Relaxed surfaces of Te3Sb2 (R-3m)

Miller indices refer to the conventional cell with roughly a = 4.3 Å, c = 61.7 Å. A slab's termination, or an adsorbate's site, needn't be the most stable one. Unless it was free, the lattice is the bulk crystal's, which may come from another functional.

A (0001) slab (4 Sb and 6 Te atoms), relaxed in r2SCAN+rVV10 with the first 4 atoms held:
10
Lattice="4.2732 0 0 -2.1366 3.7007 0 0 0 32.1066" pbc="T T F"
Sb 0 0 12.813
Te 0 2.467 14.516
Te 0 0 17.592
Sb 2.137 1.234 19.294
Te 0 0 7.153
Sb 0 2.467 8.847
Te 2.137 1.234 10.834
Te 0 2.467 21.274
Sb 0 0 23.259
Te 2.137 1.234 24.952

A (0 1 -1 11) slab (16 Sb and 24 Te atoms), relaxed in r2SCAN+rVV10 with the first 13 atoms held:
40
Lattice="4.2732 0 0 2.1366 24.9208 0 0 0 26.194" pbc="T T F"
Te 2.137 14.474 10.884
Sb 4.273 21.247 10.869
Te 4.273 18.239 11.858
Sb 4.273 15.23 12.846
Te 2.137 22.004 12.831
Te 2.137 9.207 13.348
Sb 4.273 2.434 13.363
Te 2.137 4.771 13.41
Te 2.137 0.335 13.471
Sb 4.273 7.108 13.456
Te 4.273 12.459 13.988
Sb 2.137 19.232 13.973
Te 2.137 16.224 14.962
Te 2.137 8.851 7.168
Te 2.138 13.417 7.172
Te 2.137 4.393 7.265
Sb 4.274 6.724 7.318
Sb 4.273 11.534 7.351
Te 4.271 16.403 7.734
Sb 2.137 23.253 8.091
Te 2.137 20.576 8.641
Sb 2.135 17.033 9.554
Te 4.276 24.105 9.871
Sb 2.138 4.282 10.029
Te 4.271 6.736 10.161
Sb 2.137 9.159 10.199
Te 4.274 11.253 10.233
Te 4.271 2.252 10.3
Sb 2.138 13.44 15.906
Te 4.273 20.092 15.933
Sb 2.137 4.828 16.259
Te 4.28 7.104 16.268
Sb 2.136 0.106 16.35
Te 4.276 2.69 16.41
Te 2.136 23.135 16.559
Te 2.133 10.473 16.927
Sb 4.274 17.591 17.363
Te 4.273 14.054 18.098
Sb 4.272 11.356 18.665
Te 2.137 18.308 19.117

A (01-12) slab (12 Sb and 18 Te atoms), relaxed in r2SCAN+rVV10:
30
Lattice="4.2732 0 0 0 21.0479 0 0 0 27.3951" pbc="T T F"
Te 0 6.517 7.188
Te 2.137 3.565 7.899
Sb 2.137 7.995 8.415
Sb 0 1.924 8.887
Te 0 10.142 10.042
Te 2.137 20.525 10.031
Te 2.137 6.341 10.733
Sb 0 18.543 11.172
Te 0 3.039 11.515
Sb 2.137 11.802 11.583
Sb 0 7.957 12.064
Te 2.137 16.756 12.256
Sb 2.137 1.154 12.454
Te 0 13.315 13.059
Te 2.137 9.656 13.698
Te 0 20.18 13.698
Te 0 5.998 14.336
Sb 2.137 18.159 14.942
Te 2.137 2.557 15.139
Sb 0 11.356 15.331
Sb 2.137 7.511 15.812
Te 0 16.274 15.88
Sb 0 0.77 16.223
Te 2.137 12.972 16.662
Te 0 9.171 17.353
Te 2.137 19.836 17.364
Sb 0 17.388 18.508
Sb 2.137 11.318 18.98
Te 2.137 15.747 19.496
Te 0 12.795 20.207
